Relaxed point defects in BiTiNbO6 (P1)

Each is one defect in a periodic cell, named by the atoms that it adds and removes. Nearby atoms may have rearranged, and its site needn't be the most stable one. Unless it was free, the lattice is the bulk crystal's, which may come from another functional.

O in place of one Bi atom (Bi9Nb10O61Ti10, charge -1), loosely relaxed in r2SCAN:
90
Lattice="7.8906 2.5081 6.64 1.6886 -9.3767 -6.6454 8.9621 4.3693 -6.6834" pbc="T T T"
O 10.947 -3.587 -11.216
Bi 9.098 -3.83 -9.95
O 7.789 -6.403 -9.591
Ti 10.397 -0.736 -8.533
O 9.644 -2.425 -8.397
O 14.887 -2.413 -8.438
O 7.301 -4.092 -8.184
O 12.595 -4.121 -8.113
Nb 6.656 -5.835 -8.039
O 12.031 -1.018 -7.773
O 9.292 -0.041 -7.085
O 14.531 -0.12 -7.022
Bi 13.306 -2.484 -6.674
Bi 1.749 -9.344 -6.642
Bi 7.962 -2.485 -6.553
O 6.333 -5.652 -6.113
O 7.315 1.142 -6.093
O 12.585 1.183 -6.107
O 3.587 -4.46 -5.567
O 8.879 -4.48 -5.606
O 9.899 2.443 -5.624
O 6 -2.971 -5.521
O 11.358 -3.019 -5.463
O 16.612 -2.922 -5.505
Ti 2.726 -6.366 -5.08
Ti 7.995 -6.382 -5.109
Ti 9.017 0.398 -5.108
Ti 14.268 0.491 -5.109
Nb 10.589 -4.581 -4.798
Nb 5.334 -4.52 -4.789
Nb 6.388 2.335 -4.823
Nb 11.59 2.293 -4.833
O 8.626 -1.248 -4.729
O 13.514 -1.093 -4.573
O 4.417 -6.523 -4.367
O 15.96 0.346 -4.355
O 10.712 0.422 -4.298
O 5.405 0.479 -4.071
O 7.028 -5.351 -3.763
O 8.033 1.499 -3.766
O 13.327 1.512 -3.755
O 1.717 -5.375 -3.745
Bi 12.698 5.518 -3.363
Bi 11.641 -1.35 -3.346
O 6.18 -0.435 -3.238
O 16.597 2.879 -2.954
O 5.033 -4.072 -2.882
O 10.314 -3.999 -2.919
O 11.35 2.859 -2.903
O 2.268 -3.182 -2.12
O 12.813 -3.145 -2.112
O 8.56 3.712 -2.079
O 13.815 3.738 -2.089
O 7.475 -3.179 -2.029
O 6.538 0.251 -2.043
Ti 6.703 -5.072 -1.885
Ti 11.974 -5.066 -1.856
Ti 13.003 1.768 -1.893
Ti 7.728 1.899 -1.943
O 12.222 0.068 -1.769
O 9.92 -1.584 -1.499
O 16.206 5.291 -1.514
Nb 3.994 -3.333 -1.384
Nb 9.179 -3.348 -1.404
O 4.444 -1.558 -1.394
Nb 10.31 3.49 -1.356
Nb 15.552 3.526 -1.397
O 8.367 -5.381 -1.183
O 9.304 1.46 -1.187
O 14.642 1.524 -1.166
O 4.03 1.52 -1.129
O 10.86 -4.482 -0.359
O 6.583 2.392 -0.4
O 11.868 2.382 -0.345
Bi 10.615 -0.06 -0.036
Bi 5.244 -0.041 -0.048
O 8.918 -3.163 0.536
O 9.936 3.642 0.576
O 6.188 -1.992 1.05
O 12.543 4.795 1.083
O 8.631 -0.465 1.201
O 3.382 -0.443 1.242
Ti 11.565 2.976 1.596
Nb 7.906 -2.07 1.838
O 5.563 1.427 2.106
O 10.89 1.405 2.143
O 7.994 2.843 2.294
O 10.6 4.007 2.898
Bi 9.019 1.129 3.354
O 9.534 2.593 4.887

O in place of one Bi atom (Bi9Nb10O61Ti10, charge -3), loosely relaxed in r2SCAN:
90
Lattice="7.8906 2.5081 6.64 1.6886 -9.3767 -6.6454 8.9621 4.3693 -6.6834" pbc="T T T"
O 9.284 -5.574 -11.857
O 11.107 -3.519 -11.028
Bi 9.203 -3.895 -10.043
Bi 14.378 -3.837 -10.006
O 7.765 -6.555 -9.547
O 10.223 -5.643 -8.733
Ti 10.393 -0.739 -8.567
O 9.675 -2.427 -8.406
O 14.885 -2.401 -8.446
O 7.359 -4.093 -8.161
O 12.6 -4.097 -8.147
Nb 6.682 -5.847 -8.035
O 12.064 -0.985 -7.854
O 9.243 -0.091 -7.033
O 14.552 -0.079 -7.036
Bi 8.027 -2.478 -6.687
Bi 13.363 -2.511 -6.691
O 7.279 1.276 -6.159
O 6.351 -5.614 -6.117
O 12.599 1.209 -6.126
O 8.895 -4.461 -5.586
O 3.606 -4.403 -5.555
O 9.888 2.335 -5.633
O 11.327 -2.971 -5.44
O 6.079 -2.94 -5.448
O 15.751 -2.579 -5.35
Ti 2.747 -6.406 -5.101
Ti 8.02 -6.35 -5.087
Ti 14.286 0.502 -5.1
Ti 9.026 0.56 -5.138
Nb 11.554 2.324 -4.863
Nb 10.624 -4.574 -4.799
Nb 5.328 -4.54 -4.799
Nb 6.264 2.318 -4.831
O 8.244 -1.069 -4.6
O 13.49 -1.061 -4.576
O 4.471 -6.473 -4.377
O 15.975 0.348 -4.379
O 10.678 0.337 -4.341
O 5.417 0.45 -4.312
O 7.034 -5.335 -3.753
O 8.023 1.49 -3.772
O 13.291 1.503 -3.771
O 1.776 -5.314 -3.746
Bi 11.681 -1.374 -3.316
Bi 6.456 -1.349 -3.342
O 5.059 -3.95 -2.918
O 10.361 -4.006 -2.903
O 16.617 2.75 -2.927
O 11.301 2.865 -2.95
O 12.887 -3.125 -2.157
O 7.532 -3.072 -2.104
O 13.789 3.713 -2.127
O 2.242 -3.123 -2.03
Ti 6.762 -5.056 -1.86
Ti 7.702 1.77 -1.912
Ti 12.988 1.772 -1.908
Ti 11.976 -5.13 -1.817
O 6.967 0.071 -1.756
O 12.216 0.065 -1.763
O 1.805 0.07 -1.722
O 4.639 -1.58 -1.47
O 9.909 -1.61 -1.483
Nb 9.257 -3.412 -1.355
Nb 3.98 -3.349 -1.361
Nb 10.267 3.514 -1.394
Nb 15.546 3.573 -1.431
O 8.366 -5.277 -1.193
O 9.353 1.51 -1.192
O 14.621 1.477 -1.191
O 4.087 1.542 -1.111
O 10.96 -4.326 -0.374
O 6.607 2.41 -0.356
O 11.851 2.396 -0.408
Bi 5.318 0.005 0.01
Bi 10.575 -0.001 -0.008
O 9.895 3.674 0.535
O 8.936 -3.19 0.572
O 12.431 4.836 0.934
O 6.189 -1.958 1.089
O 3.425 -0.458 1.241
O 8.612 -0.468 1.193
Ti 11.595 3.01 1.552
Nb 7.925 -2.074 1.861
O 5.548 1.446 2.084
O 10.949 1.395 2.06
O 7.985 2.875 2.351
O 10.623 4.015 2.878
Bi 9.016 1.198 3.475
O 7.215 0.851 4.849

O in place of one Bi atom (Bi9Nb10O61Ti10, charge -5), loosely relaxed in r2SCAN:
90
Lattice="7.8906 2.5081 6.64 1.6886 -9.3767 -6.6454 8.9621 4.3693 -6.6834" pbc="T T T"
O 11.095 -3.543 -11.148
Bi 9.153 -4.056 -10.288
Bi 14.396 -3.814 -9.912
O 10.223 -5.665 -8.765
Ti 10.397 -0.784 -8.564
O 9.689 -2.441 -8.397
O 14.973 -2.397 -8.371
O 7.356 -4.096 -8.18
O 12.611 -4.106 -8.246
Nb 6.691 -5.848 -8.057
O 12.064 -0.906 -7.832
O 9.253 -0.109 -7.047
Bi 8.08 -2.482 -6.772
Bi 13.503 -2.546 -6.422
O 7.325 1.278 -6.161
O 12.62 1.344 -6.187
O 6.374 -5.63 -6.12
O 9.925 2.304 -5.735
O 3.639 -4.412 -5.572
O 8.928 -4.439 -5.612
O 6.072 -2.93 -5.455
O 11.379 -2.957 -5.393
Ti 14.281 0.604 -5.16
Ti 2.773 -6.413 -5.119
Ti 8.027 -6.373 -5.087
Ti 8.992 0.576 -5.137
O 7.733 3.678 -5.116
Nb 11.54 2.369 -4.896
Nb 10.644 -4.579 -4.82
Nb 5.356 -4.538 -4.817
Nb 6.33 2.49 -4.807
O 14.95 -2.659 -4.712
O 13.26 -0.829 -4.701
O 8.289 -1.086 -4.61
O 15.97 0.321 -4.476
O 4.475 -6.478 -4.344
O 10.666 0.397 -4.321
O 5.443 0.471 -4.302
O 1.797 -5.339 -3.764
O 7.047 -5.338 -3.751
O 13.324 1.616 -3.81
O 8.041 1.431 -3.73
Bi 6.461 -1.324 -3.365
Bi 11.613 -1.326 -3.347
O 11.3 2.865 -2.974
O 10.374 -4.024 -2.915
O 5.076 -3.945 -2.936
O 16.622 2.707 -2.935
O 6.131 2.701 -2.775
O 12.899 -3.111 -2.173
O 2.245 -3.09 -2.109
O 7.559 -3.065 -2.139
O 13.803 3.735 -2.094
Ti 13.006 1.799 -1.951
Ti 11.992 -5.098 -1.858
Ti 6.776 -5.044 -1.855
Ti 7.705 1.723 -1.88
O 1.827 0.097 -1.773
O 12.248 0.082 -1.815
O 6.997 0.017 -1.712
O 4.656 -1.571 -1.522
O 9.908 -1.586 -1.504
Nb 3.957 -3.364 -1.407
Nb 9.281 -3.38 -1.376
Nb 10.267 3.548 -1.433
Nb 15.57 3.57 -1.407
O 8.375 -5.249 -1.164
O 14.646 1.481 -1.241
O 9.366 1.506 -1.146
O 4.081 1.558 -1.112
O 11.846 2.341 -0.456
O 5.613 -4.398 -0.368
O 10.991 -4.303 -0.403
O 6.632 2.38 -0.307
Bi 5.283 -0.009 -0.005
Bi 10.647 0.075 0.001
O 8.967 -3.167 0.549
O 9.927 3.719 0.503
O 12.577 4.703 0.666
O 6.227 -1.914 1.076
O 8.674 -0.463 1.233
O 3.388 -0.38 1.244
Ti 11.698 3.075 1.493
Nb 7.97 -2.076 1.868
O 10.986 1.427 1.977
O 5.589 1.439 2.107
O 8.011 2.897 2.339
O 10.695 4.055 2.832
Bi 9.062 1.204 3.425
O 7.273 0.826 4.806

O in place of one Bi atom (Bi9Nb10O61Ti10, charge +2, atomic moments summing to 0.9 μB), loosely relaxed in r2SCAN:
90
Lattice="7.8906 2.5081 6.64 1.6886 -9.3767 -6.6454 8.9621 4.3693 -6.6834" pbc="T T T"
O 11.027 -3.627 -11.228
Bi 14.391 -3.84 -9.967
Bi 9.171 -3.74 -9.928
O 7.802 -6.393 -9.549
Ti 10.395 -0.647 -8.482
O 14.909 -2.413 -8.418
O 7.347 -4.065 -8.144
O 12.616 -4.12 -8.147
O 9.446 -2.331 -8.11
Nb 6.647 -5.894 -8.015
O 12.015 -1.021 -7.766
O 9.361 0.177 -7.096
O 14.521 -0.131 -7.019
Bi 7.864 -2.6 -6.656
Bi 13.326 -2.449 -6.665
Bi 1.779 -9.309 -6.641
O 6.351 -5.626 -6.115
O 7.312 1.217 -6.099
O 12.567 1.154 -6.092
O 8.853 -4.305 -5.662
O 9.868 2.406 -5.563
O 3.584 -4.428 -5.475
O 6.097 -2.99 -5.542
O 11.385 -2.973 -5.413
O 16.641 -2.823 -5.35
Ti 9.016 0.44 -5.181
Ti 2.736 -6.375 -5.063
Ti 7.975 -6.395 -5.11
O 8.492 -1.331 -5.118
Ti 14.258 0.466 -5.102
Nb 5.337 -4.538 -4.751
Nb 10.576 -4.511 -4.79
Nb 11.578 2.242 -4.805
Nb 6.432 2.393 -4.793
O 13.538 -1.126 -4.577
O 4.456 -6.489 -4.355
O 15.956 0.334 -4.363
O 10.636 0.346 -4.299
O 5.441 0.44 -4.008
O 7.036 -5.377 -3.753
O 12.279 -5.331 -3.754
O 8.009 1.428 -3.749
O 13.302 1.453 -3.726
O 1.619 -5.552 -3.639
Bi 11.702 -1.372 -3.292
O 6.052 -0.5 -3.177
O 5.075 -4.042 -2.875
O 10.327 -3.977 -2.903
O 11.364 2.809 -2.882
O 16.602 2.902 -2.939
O 2.289 -3.202 -2.187
O 12.832 -3.135 -2.099
O 6.603 0.084 -2.091
O 8.578 3.71 -2.102
O 13.815 3.681 -2.083
O 7.495 -3.175 -2.015
Ti 6.732 -5.067 -1.866
Ti 11.971 -5.059 -1.854
Ti 13.026 1.735 -1.861
Ti 7.768 1.978 -1.924
O 12.269 0.06 -1.708
O 9.933 -1.572 -1.489
O 16.16 5.362 -1.544
Nb 4.002 -3.335 -1.378
Nb 9.194 -3.332 -1.371
O 4.429 -1.564 -1.367
Nb 10.345 3.496 -1.36
Nb 15.565 3.602 -1.405
O 9.299 1.472 -1.158
O 8.385 -5.364 -1.139
O 4.065 1.543 -1.139
O 14.706 1.476 -1.083
O 6.594 2.375 -0.403
O 10.88 -4.479 -0.337
O 11.865 2.404 -0.336
Bi 10.588 -0.063 0.009
Bi 5.199 -0.081 0.068
O 8.963 -3.14 0.578
O 9.932 3.704 0.571
O 6.173 -1.974 1.093
O 12.587 4.774 1.137
O 3.383 -0.493 1.252
O 8.654 -0.482 1.258
Ti 11.507 3.028 1.563
Nb 7.896 -2.085 1.877
O 5.568 1.399 2.064
O 10.883 1.448 2.138
O 7.982 2.922 2.251
Bi 9.017 1.161 3.326
O 9.548 2.611 4.89

O in place of one Bi atom (Bi9Nb10O61Ti10, charge -2, atomic moments summing to 0.9 μB), loosely relaxed in r2SCAN:
90
Lattice="7.8906 2.5081 6.64 1.6886 -9.3767 -6.6454 8.9621 4.3693 -6.6834" pbc="T T T"
O 9.238 -5.435 -11.837
O 11.145 -3.526 -10.991
Bi 14.36 -3.837 -10.021
Bi 9.263 -3.815 -9.913
O 7.761 -6.507 -9.606
O 10.223 -5.638 -8.74
Ti 10.401 -0.682 -8.565
O 14.861 -2.396 -8.457
O 9.695 -2.405 -8.351
O 7.412 -4.088 -8.211
O 12.575 -4.102 -8.137
Nb 6.69 -5.828 -8.048
O 12.053 -0.971 -7.846
O 9.238 -0.08 -7.034
O 14.541 -0.082 -7.034
Bi 13.275 -2.49 -6.696
Bi 8 -2.447 -6.642
O 7.325 1.351 -6.163
O 6.362 -5.562 -6.141
O 12.603 1.203 -6.114
O 15.947 -2.802 -5.802
O 8.889 -4.455 -5.572
O 9.9 2.348 -5.63
O 3.59 -4.397 -5.548
O 11.314 -2.974 -5.436
O 6.062 -2.92 -5.433
Ti 2.754 -6.417 -5.102
Ti 8.011 -6.332 -5.094
Ti 14.289 0.486 -5.088
Ti 9.044 0.564 -5.131
Nb 11.567 2.329 -4.856
Nb 10.613 -4.58 -4.788
Nb 5.315 -4.532 -4.797
Nb 6.226 2.203 -4.822
O 8.233 -1.072 -4.627
O 13.509 -1.097 -4.582
O 4.488 -6.464 -4.396
O 15.976 0.307 -4.351
O 5.422 0.417 -4.359
O 10.678 0.344 -4.331
O 7.02 -5.338 -3.761
O 8.016 1.464 -3.771
O 13.298 1.479 -3.755
O 1.759 -5.338 -3.731
Bi 6.471 -1.378 -3.317
Bi 11.693 -1.388 -3.302
O 10.369 -4.009 -2.892
O 5.056 -3.946 -2.915
O 16.622 2.776 -2.929
O 11.316 2.868 -2.941
O 7.538 -3.075 -2.107
O 12.887 -3.106 -2.144
O 13.792 3.719 -2.135
O 2.247 -3.118 -2.025
Ti 6.745 -5.072 -1.868
Ti 7.7 1.771 -1.911
Ti 12.984 1.766 -1.901
Ti 11.977 -5.145 -1.804
O 6.962 0.079 -1.762
O 1.803 0.06 -1.683
O 12.22 0.058 -1.748
O 4.642 -1.571 -1.471
O 9.917 -1.624 -1.479
Nb 15.543 3.578 -1.455
Nb 9.258 -3.428 -1.352
Nb 10.271 3.502 -1.391
Nb 3.999 -3.329 -1.348
O 8.355 -5.285 -1.201
O 9.347 1.511 -1.2
O 4.107 1.546 -1.124
O 14.609 1.503 -1.149
O 10.959 -4.338 -0.362
O 6.6 2.417 -0.374
O 11.842 2.404 -0.401
Bi 5.32 0.035 0.023
Bi 10.568 -0.025 -0.012
O 9.879 3.663 0.543
O 8.935 -3.203 0.577
O 12.385 4.863 1.015
O 6.194 -1.991 1.098
O 3.441 -0.458 1.248
O 8.602 -0.476 1.188
Ti 11.548 2.983 1.552
Nb 7.928 -2.081 1.85
O 10.96 1.373 2.07
O 5.523 1.458 2.052
O 7.965 2.877 2.362
O 10.601 3.98 2.899
Bi 9.014 1.21 3.495
O 7.213 0.869 4.852

O in place of one Bi atom (Bi9Nb10O61Ti10, charge -4, atomic moments summing to 0.9 μB), loosely relaxed in r2SCAN:
90
Lattice="7.8906 2.5081 6.64 1.6886 -9.3767 -6.6454 8.9621 4.3693 -6.6834" pbc="T T T"
O 11.12 -3.53 -11.106
Bi 9.189 -3.991 -10.216
Bi 14.387 -3.827 -9.969
O 10.233 -5.648 -8.762
Ti 10.399 -0.774 -8.567
O 9.681 -2.43 -8.407
O 14.932 -2.401 -8.409
O 7.355 -4.09 -8.183
O 12.632 -4.1 -8.193
Nb 6.69 -5.844 -8.049
O 12.074 -0.95 -7.848
O 9.251 -0.094 -7.041
O 14.56 -0.08 -7.033
Bi 8.064 -2.485 -6.753
Bi 13.486 -2.497 -6.583
O 7.302 1.278 -6.164
O 12.613 1.264 -6.152
O 6.365 -5.612 -6.122
O 9.914 2.323 -5.686
O 8.913 -4.45 -5.606
O 3.628 -4.399 -5.567
O 6.08 -2.927 -5.45
O 11.34 -2.949 -5.407
Ti 2.771 -6.398 -5.116
Ti 8.029 -6.356 -5.093
O 15.377 -2.517 -5.107
Ti 14.287 0.545 -5.117
Ti 9.012 0.563 -5.147
O 7.785 3.694 -5.146
Nb 11.556 2.345 -4.879
Nb 10.638 -4.565 -4.816
Nb 5.347 -4.53 -4.809
Nb 6.315 2.428 -4.848
O 8.275 -1.071 -4.597
O 13.378 -0.964 -4.611
O 4.482 -6.468 -4.361
O 15.975 0.344 -4.412
O 10.677 0.37 -4.34
O 5.433 0.462 -4.311
O 1.792 -5.323 -3.761
O 7.048 -5.335 -3.752
O 8.029 1.481 -3.773
O 13.313 1.558 -3.79
Bi 6.458 -1.324 -3.365
Bi 11.634 -1.351 -3.335
O 11.307 2.867 -2.964
O 10.365 -4.014 -2.909
O 5.073 -3.947 -2.925
O 16.626 2.735 -2.933
O 6.091 2.779 -2.867
O 12.903 -3.115 -2.186
O 2.249 -3.105 -2.067
O 7.541 -3.074 -2.109
O 13.799 3.73 -2.113
Ti 6.78 -5.043 -1.862
Ti 7.704 1.765 -1.91
Ti 12.996 1.786 -1.928
Ti 11.988 -5.112 -1.842
O 1.818 0.087 -1.754
O 6.983 0.063 -1.751
O 12.224 0.079 -1.792
O 4.653 -1.578 -1.49
O 9.899 -1.594 -1.483
Nb 3.97 -3.36 -1.383
Nb 9.273 -3.393 -1.366
Nb 10.275 3.543 -1.414
Nb 15.562 3.573 -1.428
O 8.377 -5.267 -1.182
O 9.356 1.511 -1.182
O 14.636 1.48 -1.222
O 4.086 1.553 -1.11
O 10.985 -4.303 -0.394
O 11.851 2.376 -0.432
O 6.622 2.409 -0.349
Bi 5.307 -0.004 0
Bi 10.607 0.043 -0.01
O 9.911 3.701 0.516
O 8.949 -3.187 0.562
O 12.507 4.775 0.81
O 6.21 -1.946 1.079
O 8.641 -0.466 1.205
O 3.422 -0.424 1.239
Ti 11.651 3.042 1.53
Nb 7.951 -2.077 1.863
O 10.962 1.413 2.02
O 5.569 1.449 2.086
O 8 2.883 2.339
O 10.663 4.042 2.853
Bi 9.039 1.203 3.447
O 7.241 0.844 4.828

Ti in place of one O atom (Bi10Nb10O59Ti11, charge +2), loosely relaxed in r2SCAN:
90
Lattice="7.8906 2.5081 6.64 1.6886 -9.3767 -6.6454 8.9621 4.3693 -6.6834" pbc="T T T"
O 10.864 -3.507 -11.146
Bi 9.016 -3.835 -9.89
O 7.672 -6.504 -9.546
O 10.189 -5.607 -8.749
Ti 10.393 -0.704 -8.473
O 14.959 -2.451 -8.359
O 9.596 -2.377 -8.352
O 12.586 -4.055 -8.162
O 7.178 -4.113 -8.134
Nb 6.574 -5.885 -8.025
O 12.042 -1 -7.771
O 9.257 0.022 -7.055
O 14.545 -0.119 -6.958
Bi 13.344 -2.497 -6.693
Bi 7.937 -2.465 -6.638
Bi 1.696 -9.104 -6.425
O 7.376 1.431 -6.194
O 6.291 -5.67 -6.054
O 12.628 1.241 -6.113
O 8.905 -4.526 -5.622
O 3.576 -4.409 -5.584
O 9.885 2.405 -5.606
O 6.039 -2.965 -5.394
O 16.544 -2.83 -5.328
Ti 8.004 -6.374 -5.178
O 11.307 -2.947 -5.244
Ti 14.303 0.524 -5.066
Ti 9.022 0.576 -5.14
Ti 2.69 -6.303 -4.978
Nb 5.25 -4.564 -4.814
Nb 10.618 -4.601 -4.816
Nb 11.584 2.323 -4.823
Nb 6.316 2.368 -4.806
O 8.21 -1.029 -4.674
O 13.655 -1.101 -4.548
O 5.453 0.363 -4.366
O 10.682 0.36 -4.355
O 4.391 -6.454 -4.269
O 15.982 0.45 -4.276
O 7.986 1.545 -3.789
O 13.281 1.492 -3.751
O 1.734 -5.306 -3.689
O 7.343 -5.508 -3.587
Bi 11.797 -1.298 -3.355
Bi 12.702 5.508 -3.356
Bi 6.452 -1.317 -3.343
O 10.047 -4.42 -2.851
O 5.157 -4.088 -2.881
O 11.335 2.899 -2.923
O 16.669 2.996 -2.93
Ti 8.858 -6.433 -2.553
O 2.344 -3.179 -2.083
O 12.697 -3.248 -2.071
O 13.791 3.766 -2.145
Ti 11.958 -5.172 -1.863
O 7.559 -3.252 -1.877
Ti 7.671 1.793 -1.909
Ti 13.005 1.837 -1.889
Ti 6.659 -5.049 -1.829
O 6.972 0.089 -1.765
O 12.297 0.119 -1.711
O 9.972 -1.61 -1.639
O 4.654 -1.606 -1.526
Nb 15.525 3.639 -1.451
Nb 10.232 3.566 -1.421
Nb 4.054 -3.366 -1.319
Nb 9.34 -3.321 -1.319
O 9.336 1.558 -1.193
O 14.682 1.639 -1.17
O 3.992 1.423 -1.126
O 6.502 2.387 -0.428
O 11.848 2.424 -0.402
O 10.836 -4.485 -0.299
Bi 10.639 0.105 -0.116
Bi 5.32 -0.002 0.026
O 9.933 3.724 0.526
O 8.938 -3.121 0.585
O 12.482 4.887 1.024
O 6.203 -1.938 1.077
O 3.372 -0.436 1.246
O 8.674 -0.399 1.295
Ti 11.658 3.046 1.52
Nb 7.9 -2.04 1.882
O 11.041 1.334 1.965
O 5.553 1.398 2.062
O 8.056 2.692 2.274
O 10.614 3.925 2.899
Bi 9.295 0.908 3.168
O 6.985 1.155 4.818
O 9.179 2.661 4.789

Ti in place of one O atom (Bi10Nb10O59Ti11, charge +4), loosely relaxed in r2SCAN:
90
Lattice="7.8906 2.5081 6.64 1.6886 -9.3767 -6.6454 8.9621 4.3693 -6.6834" pbc="T T T"
O 10.87 -3.677 -11.198
Bi 9.043 -3.9 -9.927
O 7.711 -6.489 -9.561
O 10.193 -5.657 -8.748
Ti 10.306 -0.794 -8.489
O 9.611 -2.484 -8.341
O 12.641 -4.117 -8.194
O 7.271 -4.104 -8.109
Nb 6.624 -5.856 -8.044
O 11.983 -0.946 -7.724
O 9.203 -0.122 -7.001
O 14.546 -0.057 -6.98
Bi 7.923 -2.5 -6.619
Bi 13.236 -2.49 -6.577
O 6.315 -5.72 -6.061
O 7.285 1.251 -6.121
O 12.605 1.397 -6.137
O 3.52 -4.516 -5.576
O 9.835 2.426 -5.624
O 14.06 -4.447 -5.54
O 11.396 -2.903 -5.52
O 16.488 -2.942 -5.514
O 6.01 -3.064 -5.317
Ti 7.907 -6.556 -5.22
O 8.809 -4.34 -5.216
Ti 8.946 0.496 -5.119
Ti 2.635 -6.466 -4.986
Ti 14.27 0.549 -5.041
Nb 5.193 -4.668 -4.797
Nb 10.767 -4.539 -4.837
Nb 6.246 2.322 -4.816
Nb 11.51 2.28 -4.767
O 13.47 -1.12 -4.704
O 8.227 -1.091 -4.584
O 5.385 0.352 -4.378
O 4.35 -6.617 -4.33
O 10.642 0.402 -4.338
O 15.893 0.368 -4.248
O 9.525 -6.42 -4.131
O 7.951 1.499 -3.772
O 1.706 -5.421 -3.684
O 13.223 1.429 -3.737
O 6.85 -5.677 -3.602
Bi 12.769 5.38 -3.502
Bi 6.367 -1.317 -3.383
Bi 11.706 -1.292 -3.312
Ti 8.625 -4.864 -3.248
O 10.391 -3.937 -2.909
O 11.304 2.773 -2.859
O 16.61 2.815 -2.882
O 4.987 -4.115 -2.846
O 7.646 -3.261 -2.242
O 13.79 3.67 -2.179
O 12.79 -3.155 -2.082
O 2.14 -3.123 -2.068
Ti 7.712 1.773 -1.914
Ti 12.016 -5.135 -1.835
Ti 6.567 -4.742 -1.811
Ti 12.95 1.75 -1.844
O 12.232 0.049 -1.694
O 6.877 0.081 -1.734
O 4.595 -1.642 -1.626
O 16.146 5.272 -1.563
O 9.891 -1.501 -1.514
O 8.295 -5.488 -1.378
Nb 3.824 -3.352 -1.356
Nb 10.24 3.541 -1.411
Nb 15.493 3.495 -1.396
Nb 9.443 -3.256 -1.219
O 4.079 1.492 -1.151
O 9.33 1.485 -1.178
O 14.594 1.519 -1.097
O 6.608 2.432 -0.371
O 10.856 -4.441 -0.349
O 11.832 2.395 -0.342
Bi 5.312 -0.142 -0.126
Bi 10.571 0.068 0.038
Bi 16.787 6.808 -0.029
O 9.835 3.641 0.525
O 8.816 -3.256 0.604
O 6.186 -1.999 1.075
O 8.627 -0.48 1.269
Ti 11.59 2.967 1.53
O 3.257 -0.31 1.577
Nb 7.898 -2.073 1.904
O 5.646 1.214 1.961
O 10.842 1.412 2.111
O 10.576 3.991 2.898
Bi 8.994 1.129 3.378
O 9.529 2.579 4.949

Ti in place of one O atom (Bi10Nb10O59Ti11, charge +6), loosely relaxed in r2SCAN:
90
Lattice="7.8906 2.5081 6.64 1.6886 -9.3767 -6.6454 8.9621 4.3693 -6.6834" pbc="T T T"
O 10.995 -3.681 -11.199
Bi 14.139 -3.91 -10.109
Bi 9.035 -3.867 -9.902
O 7.687 -6.462 -9.595
O 10.151 -5.621 -8.733
Ti 10.337 -0.77 -8.529
O 9.634 -2.448 -8.352
O 12.584 -4.062 -8.157
Nb 6.583 -5.855 -8.095
O 7.315 -4.108 -8.128
O 12.022 -0.931 -7.782
O 9.239 -0.095 -7.048
O 14.566 -0.073 -6.931
Bi 7.941 -2.511 -6.645
Bi 13.192 -2.497 -6.566
Bi 9.076 4.381 -6.452
O 12.607 1.321 -6.157
O 7.363 1.398 -6.237
O 6.395 -5.614 -5.983
O 3.471 -4.399 -5.655
O 14.078 -4.419 -5.554
O 9.856 2.471 -5.636
Ti 8.091 -6.315 -5.45
O 8.845 -4.521 -5.505
O 16.566 -2.859 -5.494
O 6.008 -2.999 -5.41
O 11.35 -2.985 -5.441
Ti 8.988 0.529 -5.186
Ti 2.606 -6.408 -5.07
Ti 14.27 0.567 -4.992
Nb 5.104 -4.549 -4.87
Nb 6.282 2.386 -4.869
Nb 11.568 2.334 -4.801
Nb 10.645 -4.569 -4.749
O 13.465 -1.072 -4.638
O 8.226 -1.037 -4.631
O 5.474 0.409 -4.466
O 4.357 -6.461 -4.401
O 10.656 0.433 -4.393
O 15.906 0.413 -4.234
O 9.408 -6.423 -3.969
O 7.967 1.561 -3.86
O 1.693 -5.416 -3.744
O 13.227 1.528 -3.748
Bi 6.391 -1.311 -3.433
Bi 11.662 -1.283 -3.351
O 5.166 -4.11 -2.89
O 10.403 -3.963 -2.889
O 11.304 2.934 -2.915
O 16.65 2.871 -2.911
Ti 8.12 -7.005 -2.655
O 6.276 -6.577 -2.188
O 2.269 -3.143 -2.174
O 13.788 3.78 -2.195
O 7.556 -3.186 -2.117
O 12.782 -3.087 -2.096
Ti 7.717 1.766 -2.029
Ti 12.892 1.833 -1.88
Ti 11.96 -5.143 -1.833
O 6.867 0.113 -1.808
Ti 6.598 -4.784 -1.68
O 12.193 0.133 -1.749
O 4.619 -1.608 -1.554
O 1.757 0.024 -1.602
O 8.405 -5.49 -1.496
O 9.87 -1.542 -1.517
Nb 15.45 3.405 -1.451
Nb 9.334 -3.29 -1.372
Nb 10.182 3.572 -1.378
Nb 3.919 -3.369 -1.349
O 9.356 1.522 -1.312
O 14.597 1.581 -1.164
O 4.071 1.574 -1.128
O 10.801 -4.466 -0.364
O 6.643 2.374 -0.422
O 11.812 2.471 -0.386
Bi 5.302 -0.096 -0.128
Bi 10.549 0.103 -0.074
O 8.835 -3.23 0.531
O 9.785 3.618 0.572
O 6.187 -1.968 1.057
O 3.312 -0.354 1.334
O 8.642 -0.413 1.304
Ti 11.653 3.026 1.512
Nb 7.905 -2.034 1.854
O 11.124 1.345 2.075
O 5.565 1.762 2.347
O 10.53 3.886 2.902
Bi 9.379 1.104 3.33
O 7.153 1.019 4.935
